Relaxed structures: Fm-3m HgF2(110) on Fd-3m Ge(110)

1 cell of HgF2(110) on 1 of Ge(110), with [1-10] along [1-10]; the film is strained by +2.1% and +2.1% in the plane and −2.7% along its normal. The learned potential PET-MAD placed the film on the substrate, for up to three pairs of terminations. DFT then relaxed up to 6 Å on each side of the interface, with the rest of the substrate held and the rest of the film rigid, and the same atoms of each slab alone.

The interface (24 F, 22 Ge, 2 H and 12 Hg atoms), relaxed in r2SCAN+rVV10:
60
Lattice="4.0008 0 0 0 5.658 0 0 0 60.48" pbc="T T F"
H 0.011 1.942 7.912
H 2.002 5.136 7.908
Ge 0.004 2.852 9.153
Ge 2.004 4.229 9.153
Ge 2.004 0.001 11.125
Ge 0.004 1.418 11.125
Ge 0.002 2.829 13.127
Ge 2.003 4.246 13.127
Ge 2 0 15.128
Ge 0 1.415 15.128
Ge 0 2.829 17.128
Ge 2 4.244 17.128
Ge 2 0 19.129
Ge 0 1.415 19.129
Ge 0 2.829 21.129
Ge 2 4.244 21.129
Ge 2 0 23.129
Ge 0 1.415 23.129
Ge 0 2.824 25.141
Ge 2.001 4.242 25.125
Ge 2.002 5.651 27.121
Ge 0.001 1.415 27.158
Ge 2.002 4.166 29.082
Ge 0.002 2.784 29.203
F 2.003 5.459 30.325
Hg 0.004 1.532 31.326
F 2.004 3.165 31.574
F 0.005 0.138 33.006
Hg 2.005 4.284 33.367
F 0.004 2.872 33.46
F 2.006 0.022 35.072
Hg 0.005 1.482 35.224
F 2.005 2.841 35.325
F 0.005 0.084 37.107
F 0.005 2.913 37.107
Hg 2.006 4.327 37.107
F 2.006 0.084 39.013
Hg 0.005 1.498 39.013
F 2.006 2.913 39.013
F 0.005 0.084 40.919
F 0.005 2.913 40.919
Hg 2.006 4.327 40.919
F 2.006 0.084 42.824
Hg 0.005 1.498 42.824
F 2.006 2.913 42.824
F 0.005 0.084 44.73
F 0.005 2.913 44.73
Hg 2.006 4.327 44.73
F 2.006 0.084 46.636
Hg 0.005 1.498 46.636
F 2.006 2.913 46.636
F 0.096 0.06 48.532
F 3.91 2.926 48.532
Hg 2.003 4.325 48.535
F 2.227 0.149 50.433
F 1.777 2.845 50.433
Hg 0.004 1.494 50.514
Hg 1.998 4.32 52.394
F 3.568 2.997 52.507
F 0.434 5.648 52.512

The strained slab of Fm-3m HgF2(110) alone (24 F and 12 Hg atoms), relaxed in r2SCAN+rVV10:
36
Lattice="4.0008 0 0 0 5.658 0 0 0 34.56" pbc="T T F"
F 2.438 0.189 6.688
F 1.573 2.825 6.688
Hg 0.005 1.507 6.803
F 0.225 0.03 8.727
F 3.787 2.979 8.729
Hg 2.007 4.337 8.666
F 2.106 0.113 10.614
Hg 0.007 1.509 10.628
F 1.908 2.908 10.616
F 0.007 0.098 12.515
F 0.007 2.927 12.515
Hg 2.007 4.341 12.515
F 2.007 0.098 14.421
Hg 0.007 1.512 14.421
F 2.007 2.927 14.421
F 0.007 0.098 16.327
F 0.007 2.927 16.327
Hg 2.007 4.341 16.327
F 2.007 0.098 18.232
Hg 0.007 1.512 18.232
F 2.007 2.927 18.232
F 0.007 0.098 20.138
F 0.007 2.927 20.138
Hg 2.007 4.341 20.138
F 2.007 0.098 22.044
Hg 0.007 1.512 22.044
F 2.007 2.927 22.044
F 0.098 0.074 23.941
F 3.912 2.94 23.94
Hg 2.005 4.339 23.943
F 2.228 0.162 25.841
F 1.778 2.859 25.841
Hg 0.005 1.507 25.922
Hg 1.999 4.333 27.802
F 0.436 0.003 27.92
F 3.57 3.01 27.915
